Relaxed structures from a DFT study of interstitial O in a stack of orthorhombic Hf0.5Zr0.5O2 between W(001) electrodes

They can include metastable forms and reference structures, such as a clean host or a free molecule. Learned potentials proposed many of the starting structures, and made any amorphous part.

A periodic cell (Hf30O121W78Zr30), relaxed in r2SCAN:
259
Lattice="11.3919 0 0 0.3881 11.6729 0 0.2704 -0.4301 26.0584" pbc="T T T"
W 10.177 6.914 0.049
W 9.469 11.435 0.048
W 10.864 2.403 0.076
W 3.946 3.268 0.072
W 8.284 4.189 0.052
W 11.276 0.183 1.44
W 8.673 1.982 1.413
W 6.119 3.749 1.445
W 10.535 4.687 1.431
W 7.952 6.458 1.441
W 9.817 9.161 1.419
W 2.816 10.017 1.424
W 7.241 10.939 1.425
W 4.228 1.079 1.539
W 1.696 2.885 1.459
W 3.569 5.516 1.498
W 0.977 7.376 1.463
W 5.425 8.293 1.493
W 2.082 0.624 3.093
W 6.475 1.513 3.051
W 10.894 2.446 3.091
W 3.89 3.31 3.117
W 8.308 4.182 3.104
W 1.315 5.113 3.066
W 5.73 5.986 3.071
W 10.158 6.924 3.089
W 3.195 7.787 3.059
W 7.595 8.702 3.071
W 0.678 9.624 3.089
W 5.03 10.478 3.058
W 9.474 11.421 3.074
W 7.254 10.965 4.543
W 11.329 0.239 4.611
W 4.274 1.054 4.608
W 8.692 1.983 4.594
W 1.715 2.882 4.606
W 6.073 3.706 4.607
W 10.497 4.675 4.611
W 3.516 5.546 4.636
W 7.787 6.195 4.648
W 0.982 7.371 4.633
O 8.849 7.844 4.554
W 10.02 9.416 4.629
W 2.86 10.051 4.603
W 5.392 8.219 4.656
W 6.503 1.561 6.207
W 10.887 2.443 6.215
W 1.282 5.046 6.205
W 5.696 5.899 6.228
W 3.162 7.786 6.209
W 5.041 10.452 6.189
W 9.481 11.426 6.21
W 2.097 0.617 6.283
W 3.891 3.321 6.269
W 8.267 4.181 6.317
W 10.156 6.85 6.349
W 7.631 8.807 6.3
W 0.725 9.659 6.27
W 7.23 11.022 7.498
W 4.333 1.08 7.607
W 11.188 0.187 7.717
W 8.887 1.931 7.708
W 1.689 2.869 7.678
W 10.404 4.709 7.735
W 0.93 7.321 7.695
W 2.979 9.995 7.719
W 6.045 3.747 7.754
W 3.421 5.607 7.825
W 7.856 6.747 7.824
W 5.356 7.897 7.822
W 10.124 9.189 7.887
O 1.914 6.166 9.271
O 4.398 6.864 9.305
O 9.867 0.99 9.352
O 7.08 11.052 9.402
O 4.39 0.983 9.609
O 0.858 2.45 9.639
Hf 2.339 0.732 9.739
O 6.021 3.385 9.741
O 10.954 4.805 9.748
O 3.167 10.334 9.687
O 9.653 9.746 9.782
Hf 7.711 9.158 9.913
Hf 6.349 1.309 10.222
Hf 9.096 5.992 10.214
Hf 10.25 2.832 10.32
Hf 1.727 4.285 10.284
Hf 5.499 5.293 10.348
Hf 4.273 8.79 10.394
Hf 11.025 11.12 10.531
Hf 0.936 7.491 10.56
O 3.571 4.658 11.223
O 6.075 9.188 11.27
O 1.134 -0.068 11.39
O 2.599 2.165 11.424
O 7.923 2.227 11.401
O 10.529 6.918 11.407
O 11.796 9.268 11.409
O 7.358 5.866 11.457
O 9.358 4.345 11.55
O 2.659 8.12 11.581
O 7.46 11.459 11.636
O 4.936 6.933 11.672
O 10.411 1.341 11.822
O 8.344 8.329 11.79
O 0.43 3.549 11.914
O 1.408 5.894 11.874
O 5.23 1.375 12.067
O 3.965 10.385 12.093
O 5.738 4.163 12.246
O 9.951 10.678 12.289
Zr 0.961 1.674 12.694
Zr 4.118 2.946 12.655
Zr 7.667 3.948 12.73
Zr 6.597 7.586 12.721
Zr 2.091 9.967 12.714
Zr 8.51 0.679 12.772
Zr 10.998 5.215 12.842
Zr 3.313 6.293 12.767
Zr 10.119 8.708 12.758
Zr 5.784 11.029 12.753
O 5.965 9.254 13.936
O 1.071 -0.059 13.959
O 2.621 2.098 13.997
O 7.946 2.323 14.041
O 9.472 4.465 14.05
O 3.425 4.606 13.964
O 10.41 6.956 13.966
O 0.562 9.099 14.005
O 7.096 -0.215 14.123
O 5.026 6.759 14.115
O 2.563 7.31 14.425
O 11.554 2.632 14.478
O 7.065 4.988 14.536
O 7.765 7.571 14.456
O 4.641 0.234 14.574
O 9.763 0.609 14.584
O 5.245 2.911 14.61
O 0.799 5.25 14.556
O 9.513 9.541 14.617
O 3.195 9.883 14.592
Hf 11.203 10.69 15.249
Hf 2.746 0.218 15.306
Hf 6.314 1.356 15.34
Hf 9.684 2.575 15.314
Hf 1.881 3.641 15.297
Hf 5.163 4.898 15.296
Hf 8.75 6.011 15.313
Hf 0.681 7.286 15.293
Hf 4.279 8.332 15.324
Hf 7.593 9.608 15.3
O 0.934 -0.264 16.538
O 2.481 1.907 16.538
O 3.386 4.415 16.535
O 10.318 6.743 16.472
O 5.813 9.079 16.524
O 7.86 2.09 16.583
O 9.38 4.262 16.567
O 4.916 6.583 16.643
O 11.84 8.926 16.625
O 7.324 11.243 16.59
O 0.722 3.655 17.032
O 8.237 8.626 17.029
O 10.067 10.69 16.981
O 5.193 1.346 17.091
O 10.319 1.664 17.057
O 5.838 4 17.097
O 7.648 6.018 17.104
O 1.359 6.326 17.052
O 3.135 8.341 17.056
O 3.744 10.978 17.092
Zr 8.628 0.52 17.823
Zr 0.813 1.589 17.849
Zr 11.009 5.188 17.759
Zr 10.087 8.7 17.822
Zr 5.63 11.006 17.846
Zr 4.116 2.888 17.872
Zr 7.705 3.97 17.874
Zr 3.209 6.342 17.886
Zr 6.533 7.554 17.868
Zr 2.046 9.876 17.897
O 10.425 6.971 18.962
O 7.052 -0.151 19.096
O 1.176 -0.048 19.116
O 2.575 2.197 19.097
O 9.535 4.462 19.126
O 3.548 4.665 19.098
O 5.956 9.342 19.107
O 7.994 2.316 19.178
O 5.086 6.872 19.271
O 0.566 9.165 19.356
O 9.456 9.793 19.433
O 9.805 0.605 19.502
O 0.861 5.261 19.529
O 4.661 0.325 19.61
O 11.521 2.612 19.568
O 7.847 7.672 19.566
O 3.349 9.839 19.608
O 5.288 2.912 19.678
O 7.071 4.972 19.662
O 2.648 7.31 19.657
Hf 0.674 7.217 20.233
Hf 7.608 9.68 20.249
Hf 8.844 6.087 20.317
Hf 2.828 0.062 20.443
Hf 6.443 1.348 20.425
Hf 9.659 2.564 20.41
Hf 1.794 3.643 20.353
Hf 5.148 5.01 20.372
Hf 4.35 8.367 20.62
Hf 11.12 10.754 20.571
O 10.414 6.707 21.434
O 2.537 1.828 21.638
O 3.287 4.437 21.643
O 7.554 11.196 21.595
O 9.462 4.326 21.725
O 6.188 8.927 21.715
O 1.469 11.21 21.685
O 7.943 2.208 21.773
O 10.299 1.035 21.871
O 4.856 6.52 21.891
O 10.396 9.565 21.926
O 0.567 3.43 22.025
O 5.788 3.896 22.021
O 7.68 6.266 22.02
O 1.323 6.434 21.99
O 5.258 1.193 22.109
O 4.107 10.78 22.088
O 3.108 8.28 22.27
Zr 4.158 2.789 22.556
Zr 7.605 4.307 22.722
Zr 0.784 1.35 22.751
Zr 11.178 5.317 22.78
Zr 3.058 6.292 23.042
Zr 6.026 10.964 22.974
Zr 6.413 7.417 23.344
Zr 8.885 1.224 23.503
Zr 2.849 9.879 23.613
Zr 10.191 8.925 23.924
O 6.955 0.646 24.024
O 1.507 5.05 24.001
O 8.046 8.463 23.985
O 0.922 9.217 24.016
O 1.943 0.297 24.089
O 6.586 5.432 24.129
O 10.368 6.629 24.116
O 5.196 9.374 24.107
O 9.779 11.003 24.097
O 10.857 1.894 24.203
O 8.503 3.256 24.2
O 3.794 3.358 24.334
W 6.447 0.801 25.904
W 1.759 5.007 25.91
W 5.16 10.199 25.92
W 2.438 0.085 26.023
W 5.98 5.804 25.956
W 3.629 7.114 25.979
W 7.842 8.263 26.048
W 0.94 9.181 26.033

A periodic cell (Hf30O121W78Zr30), relaxed in r2SCAN:
259
Lattice="11.3919 0 0 0.3881 11.6729 0 0.2704 -0.4301 26.0584" pbc="T T T"
W 10.18 6.918 0.045
W 9.472 11.415 0.042
W 10.856 2.383 0.07
W 3.957 3.289 0.079
W 8.27 4.19 0.05
W 11.262 0.171 1.439
W 8.662 1.968 1.415
W 6.12 3.762 1.448
W 10.525 4.659 1.404
W 1.002 7.397 1.442
W 9.809 9.138 1.437
W 2.811 10.039 1.414
W 7.243 10.931 1.419
W 4.22 1.084 1.531
W 1.698 2.879 1.451
W 3.594 5.523 1.502
W 7.979 6.469 1.46
W 5.447 8.296 1.484
W 1.349 5.088 3.031
W 3.239 7.819 3.05
W 5.033 10.491 3.047
W 2.071 0.63 3.091
W 6.463 1.517 3.051
W 10.876 2.402 3.09
W 3.89 3.325 3.122
W 8.287 4.194 3.096
W 5.78 6.021 3.075
W 10.18 6.917 3.086
W 7.63 8.688 3.089
W 0.647 9.635 3.096
W 9.451 11.367 3.077
O 11.488 5.98 4.44
W 7.241 10.943 4.532
W 11.277 0.175 4.609
W 4.274 1.08 4.601
W 8.641 1.917 4.589
W 1.699 2.858 4.615
W 6.092 3.764 4.604
W 10.319 4.421 4.642
W 3.554 5.574 4.648
W 1.163 7.611 4.625
W 5.428 8.258 4.638
W 2.869 10.108 4.601
W 7.968 6.459 4.654
W 9.841 9.146 4.652
W 6.496 1.551 6.209
W 10.862 2.382 6.225
W 1.305 5.019 6.243
W 5.751 5.972 6.199
W 3.218 7.83 6.227
W 7.632 8.777 6.245
W 5.037 10.474 6.19
W 9.448 11.37 6.189
W 2.083 0.612 6.289
W 3.902 3.331 6.251
W 8.226 4.188 6.299
W 0.692 9.657 6.284
W 10.103 6.889 6.395
W 7.217 11.026 7.494
W 4.316 1.095 7.609
W 11.146 0.177 7.71
W 8.874 1.944 7.715
W 1.685 2.898 7.676
W 5.996 3.8 7.746
W 1.021 7.328 7.685
W 2.97 10.008 7.723
W 10.336 4.61 7.762
W 3.449 5.571 7.824
W 7.91 6.765 7.814
W 5.377 7.909 7.836
W 10.085 9.126 7.878
O 1.932 6.166 9.264
O 4.43 6.864 9.297
O 9.847 0.987 9.354
O 7.111 11.07 9.401
O 4.388 0.985 9.614
O 0.856 2.443 9.644
Hf 2.34 0.742 9.747
O 6.04 3.383 9.732
O 3.167 10.344 9.689
O 10.967 4.793 9.75
O 9.657 9.726 9.778
Hf 7.71 9.165 9.93
Hf 6.342 1.31 10.226
Hf 9.104 5.952 10.206
Hf 10.253 2.827 10.332
Hf 1.729 4.276 10.283
Hf 5.485 5.274 10.356
Hf 4.265 8.792 10.395
Hf 0.932 7.487 10.541
Hf 11.02 11.114 10.534
O 3.57 4.651 11.23
O 6.065 9.186 11.271
O 1.129 -0.072 11.387
O 2.598 2.162 11.428
O 7.921 2.22 11.405
O 10.514 6.914 11.389
O 11.792 9.262 11.404
O 7.361 5.86 11.452
O 9.366 4.334 11.566
O 2.651 8.115 11.572
O 7.452 11.45 11.642
O 4.929 6.927 11.675
O 10.409 1.329 11.826
O 8.328 8.346 11.817
O 0.431 3.542 11.918
O 1.401 5.892 11.864
O 5.226 1.369 12.07
O 3.959 10.377 12.094
O 5.738 4.149 12.248
O 9.944 10.673 12.283
Zr 0.958 1.668 12.699
Zr 4.116 2.94 12.663
Zr 7.666 3.943 12.736
Zr 6.592 7.578 12.726
Zr 2.084 9.961 12.714
Zr 8.504 0.672 12.774
Zr 10.998 5.212 12.843
Zr 3.305 6.29 12.768
Zr 10.117 8.701 12.754
Zr 5.779 11.022 12.757
O 5.959 9.247 13.939
O 1.067 -0.065 13.958
O 2.618 2.092 14.001
O 7.942 2.318 14.043
O 3.422 4.602 13.965
O 10.41 6.952 13.959
O 0.558 9.096 14.003
O 7.092 -0.22 14.127
O 9.471 4.462 14.056
O 5.02 6.753 14.118
O 2.559 7.31 14.421
O 11.552 2.627 14.48
O 7.061 4.983 14.534
O 7.757 7.564 14.464
O 4.638 0.23 14.576
O 9.76 0.604 14.583
O 5.241 2.906 14.613
O 0.8 5.246 14.554
O 9.511 9.536 14.614
O 3.192 9.879 14.593
Hf 11.2 10.685 15.249
Hf 2.742 0.212 15.308
Hf 6.311 1.351 15.343
Hf 9.681 2.571 15.316
Hf 1.878 3.636 15.3
Hf 5.159 4.895 15.299
Hf 8.746 6.006 15.316
Hf 0.678 7.284 15.293
Hf 4.278 8.329 15.326
Hf 7.591 9.602 15.301
O 0.932 -0.268 16.537
O 2.479 1.903 16.541
O 3.384 4.411 16.536
O 10.316 6.739 16.469
O 5.811 9.075 16.525
O 7.859 2.085 16.584
O 9.378 4.257 16.57
O 4.913 6.579 16.645
O 11.839 8.922 16.623
O 7.321 11.238 16.593
O 0.72 3.652 17.032
O 1.358 6.322 17.049
O 8.237 8.622 17.03
O 10.065 10.686 16.98
O 5.191 1.342 17.094
O 10.319 1.66 17.056
O 5.837 3.996 17.097
O 7.646 6.014 17.104
O 3.134 8.338 17.057
O 3.744 10.973 17.092
Zr 8.627 0.516 17.823
Zr 11.008 5.185 17.76
Zr 10.086 8.697 17.823
Zr 5.628 11.002 17.849
Zr 0.812 1.585 17.852
Zr 4.114 2.885 17.874
Zr 7.704 3.966 17.876
Zr 3.206 6.34 17.889
Zr 6.532 7.551 17.869
Zr 2.046 9.873 17.897
O 10.426 6.968 18.961
O 7.052 -0.154 19.098
O 1.179 -0.051 19.114
O 2.574 2.196 19.1
O 9.535 4.459 19.126
O 3.55 4.663 19.099
O 5.957 9.339 19.108
O 7.994 2.312 19.178
O 5.086 6.87 19.272
O 0.567 9.162 19.353
O 9.456 9.792 19.432
O 9.808 0.604 19.498
O 0.863 5.26 19.527
O 4.662 0.322 19.612
O 11.521 2.611 19.57
O 7.849 7.67 19.566
O 3.351 9.837 19.61
O 5.289 2.909 19.677
O 7.072 4.97 19.66
O 2.648 7.308 19.658
Hf 0.674 7.216 20.235
Hf 8.846 6.084 20.318
Hf 7.609 9.678 20.25
Hf 2.829 0.057 20.449
Hf 6.443 1.346 20.424
Hf 9.659 2.562 20.409
Hf 1.795 3.643 20.354
Hf 5.15 5.009 20.372
Hf 4.352 8.365 20.622
Hf 11.125 10.754 20.566
O 10.416 6.702 21.434
O 2.539 1.825 21.643
O 3.29 4.435 21.643
O 7.559 11.193 21.598
O 9.465 4.322 21.726
O 6.188 8.926 21.713
O 1.466 11.218 21.676
O 7.944 2.207 21.771
O 10.3 1.036 21.868
O 4.86 6.517 21.891
O 10.41 9.56 21.921
O 0.574 3.427 22.029
O 5.793 3.895 22.019
O 7.681 6.261 22.016
O 1.328 6.426 21.988
O 5.258 1.19 22.108
O 4.106 10.776 22.095
O 3.114 8.277 22.274
Zr 4.161 2.789 22.556
Zr 7.609 4.304 22.721
Zr 0.786 1.345 22.751
Zr 11.184 5.313 22.782
Zr 3.063 6.288 23.044
Zr 6.03 10.966 22.975
Zr 6.417 7.417 23.341
Zr 8.886 1.223 23.498
Zr 2.869 9.861 23.635
Zr 10.202 8.924 23.92
O 6.954 0.657 24.024
O 1.512 5.054 24.01
O 8.057 8.456 23.967
O 0.937 9.204 24.017
O 1.937 0.278 24.09
O 6.598 5.433 24.133
O 10.376 6.626 24.113
O 5.206 9.374 24.109
O 9.773 11 24.091
O 10.852 1.894 24.198
O 8.503 3.251 24.201
O 3.823 3.368 24.332
W 6.445 0.799 25.901
W 1.759 5.009 25.92
W 5.182 10.205 25.924
W 2.414 0.104 26.028
W 5.991 5.808 25.959
W 3.638 7.116 25.973
W 7.859 8.249 26.028
W 0.925 9.192 26.037

A periodic cell (Hf30O121W78Zr30), relaxed in r2SCAN:
259
Lattice="11.3919 0 0 0.3881 11.6729 0 0.2704 -0.4301 26.0584" pbc="T T T"
W 9.47 11.398 0.041
W 10.846 2.373 0.07
W 3.96 3.268 0.073
W 8.29 4.186 0.05
W 10.191 6.883 0.051
W 11.262 0.147 1.436
W 8.662 1.954 1.414
W 1.695 2.867 1.45
W 6.129 3.756 1.445
W 10.546 4.652 1.433
W 9.808 9.116 1.434
W 2.813 10.026 1.411
W 7.24 10.921 1.421
W 4.221 1.07 1.53
W 3.593 5.513 1.498
W 7.988 6.464 1.461
W 1.004 7.371 1.466
W 5.451 8.286 1.483
W 6.465 1.506 3.049
W 1.366 5.061 3.013
W 3.246 7.808 3.033
W 5.029 10.479 3.05
W 2.072 0.617 3.09
W 10.873 2.367 3.073
W 3.901 3.307 3.117
W 8.297 4.187 3.086
W 5.786 6.012 3.069
W 10.182 6.896 3.096
W 7.627 8.683 3.096
W 0.645 9.61 3.089
W 9.45 11.353 3.074
W 7.232 10.937 4.536
W 11.281 0.163 4.607
W 4.27 1.07 4.602
W 8.649 1.918 4.581
W 1.703 2.861 4.598
W 6.094 3.757 4.596
W 10.371 4.433 4.587
W 3.529 5.556 4.626
W 1.15 7.536 4.586
W 5.418 8.245 4.64
W 9.826 9.159 4.644
W 2.857 10.081 4.595
W 7.943 6.456 4.659
O 11.095 6.245 4.951
W 6.491 1.556 6.207
W 10.872 2.387 6.194
W 1.27 5.046 6.193
W 5.714 5.947 6.186
W 3.198 7.811 6.203
W 5.024 10.461 6.192
W 9.441 11.372 6.181
W 2.074 0.61 6.286
W 3.887 3.332 6.253
W 8.221 4.2 6.265
W 7.62 8.766 6.26
W 0.681 9.632 6.271
W 10.106 6.896 6.581
W 7.204 11.027 7.491
W 4.312 1.097 7.599
W 11.128 0.158 7.71
W 8.907 1.962 7.72
W 1.664 2.905 7.67
W 6.025 3.805 7.736
W 1.044 7.359 7.732
W 2.95 9.988 7.724
W 10.278 4.529 7.811
W 3.417 5.575 7.814
W 5.344 7.881 7.84
W 7.794 6.752 7.855
W 10.081 9.234 7.894
O 1.92 6.153 9.274
O 4.391 6.848 9.299
O 9.839 0.992 9.355
O 7.085 11.08 9.396
O 4.388 1.003 9.605
O 0.847 2.436 9.633
Hf 2.342 0.751 9.74
O 6.032 3.393 9.731
O 3.172 10.352 9.682
O 10.965 4.78 9.765
O 9.649 9.758 9.805
Hf 7.702 9.185 9.934
Hf 6.347 1.33 10.214
Hf 9.102 5.973 10.204
Hf 1.728 4.263 10.294
Hf 5.507 5.295 10.346
Hf 10.221 2.834 10.368
Hf 4.261 8.796 10.393
Hf 11.025 11.129 10.549
Hf 0.944 7.492 10.558
O 3.576 4.663 11.227
O 6.062 9.202 11.269
O 1.142 -0.06 11.386
O 2.596 2.191 11.416
O 7.957 2.238 11.389
O 10.521 6.926 11.393
O 11.799 9.274 11.409
O 7.368 5.877 11.466
O 9.362 4.37 11.581
O 2.659 8.12 11.586
O 7.462 11.466 11.632
O 4.937 6.94 11.667
O 10.417 1.321 11.834
O 8.33 8.364 11.818
O 0.412 3.537 11.921
O 1.406 5.886 11.877
O 5.236 1.383 12.062
O 3.961 10.392 12.092
O 5.746 4.164 12.244
O 9.954 10.68 12.303
Zr 0.967 1.674 12.701
Zr 4.124 2.954 12.655
Zr 7.669 3.958 12.745
Zr 6.597 7.588 12.724
Zr 2.09 9.969 12.717
Zr 5.784 11.031 12.749
Zr 8.508 0.679 12.775
Zr 11 5.225 12.845
Zr 3.317 6.293 12.763
Zr 10.122 8.708 12.757
O 5.962 9.257 13.935
O 1.07 -0.06 13.959
O 2.626 2.098 13.993
O 7.944 2.323 14.039
O 3.427 4.607 13.964
O 10.412 6.958 13.963
O 0.563 9.099 14.007
O 7.095 -0.216 14.121
O 9.479 4.464 14.065
O 5.026 6.757 14.113
O 2.565 7.309 14.424
O 11.56 2.625 14.484
O 7.067 4.987 14.54
O 7.759 7.568 14.465
O 4.641 0.236 14.57
O 9.758 0.609 14.591
O 5.248 2.913 14.608
O 0.801 5.249 14.561
O 9.514 9.537 14.623
O 3.196 9.883 14.593
Hf 2.748 0.217 15.306
Hf 6.314 1.356 15.34
Hf 9.686 2.577 15.317
Hf 1.883 3.641 15.299
Hf 5.162 4.899 15.299
Hf 8.752 6.012 15.32
Hf 0.685 7.287 15.295
Hf 4.281 8.332 15.323
Hf 7.593 9.606 15.299
Hf 11.201 10.69 15.251
O 0.936 -0.263 16.536
O 2.484 1.907 16.537
O 3.388 4.416 16.535
O 10.321 6.744 16.472
O 5.814 9.08 16.523
O 7.862 2.092 16.581
O 9.382 4.262 16.575
O 4.917 6.584 16.642
O 11.843 8.927 16.624
O 7.326 11.244 16.588
O 0.726 3.656 17.034
O 8.238 8.628 17.032
O 10.07 10.69 16.985
O 5.195 1.347 17.091
O 10.322 1.667 17.059
O 5.839 4.001 17.098
O 7.65 6.018 17.107
O 1.361 6.327 17.055
O 3.138 8.341 17.056
O 3.747 10.978 17.09
Zr 8.629 0.522 17.82
Zr 0.817 1.588 17.849
Zr 11.011 5.188 17.762
Zr 10.089 8.7 17.823
Zr 5.632 11.005 17.846
Zr 4.119 2.889 17.875
Zr 7.707 3.97 17.876
Zr 3.211 6.343 17.889
Zr 6.535 7.555 17.867
Zr 2.048 9.877 17.894
O 10.426 6.971 18.962
O 7.056 -0.154 19.095
O 1.183 -0.048 19.113
O 2.576 2.2 19.096
O 9.537 4.46 19.128
O 3.553 4.665 19.099
O 5.957 9.341 19.106
O 7.997 2.314 19.177
O 5.088 6.872 19.27
O 0.57 9.165 19.35
O 9.46 9.788 19.438
O 9.808 0.604 19.498
O 0.862 5.261 19.531
O 4.665 0.322 19.61
O 11.523 2.611 19.568
O 7.847 7.671 19.566
O 3.353 9.837 19.608
O 5.291 2.909 19.679
O 7.073 4.97 19.66
O 2.65 7.309 19.659
Hf 0.674 7.22 20.234
Hf 7.61 9.678 20.248
Hf 8.846 6.085 20.317
Hf 2.832 0.055 20.449
Hf 6.447 1.345 20.422
Hf 9.663 2.561 20.41
Hf 1.795 3.642 20.353
Hf 5.154 5.011 20.371
Hf 4.356 8.366 20.619
Hf 11.127 10.755 20.565
O 10.415 6.705 21.435
O 2.54 1.825 21.639
O 3.29 4.437 21.643
O 7.563 11.193 21.597
O 9.466 4.32 21.725
O 6.191 8.927 21.713
O 1.469 11.218 21.674
O 7.946 2.204 21.772
O 10.301 1.029 21.867
O 4.862 6.518 21.888
O 10.425 9.555 21.923
O 0.571 3.424 22.026
O 5.794 3.899 22.022
O 7.681 6.257 22.015
O 1.327 6.436 21.987
O 5.261 1.189 22.105
O 4.107 10.776 22.098
O 3.118 8.278 22.272
Zr 4.163 2.786 22.547
Zr 7.613 4.3 22.723
Zr 0.788 1.34 22.75
Zr 11.185 5.312 22.775
Zr 3.062 6.29 23.034
Zr 6.031 10.962 22.974
Zr 6.421 7.412 23.341
Zr 8.886 1.212 23.497
Zr 2.873 9.855 23.641
Zr 10.21 8.91 23.913
O 6.954 0.65 24.025
O 1.515 5.055 23.995
O 8.063 8.446 23.968
O 0.942 9.191 24.021
O 1.935 0.272 24.091
O 6.605 5.429 24.133
O 10.374 6.609 24.119
O 5.211 9.368 24.109
O 9.771 10.985 24.09
O 10.849 1.882 24.197
O 8.503 3.243 24.204
O 3.798 3.321 24.33
W 6.447 0.789 25.904
W 1.761 5.018 25.905
W 5.189 10.196 25.925
W 2.418 0.102 26.028
W 5.995 5.799 25.958
W 3.642 7.105 25.966
W 7.857 8.244 26.03
W 0.931 9.167 26.042
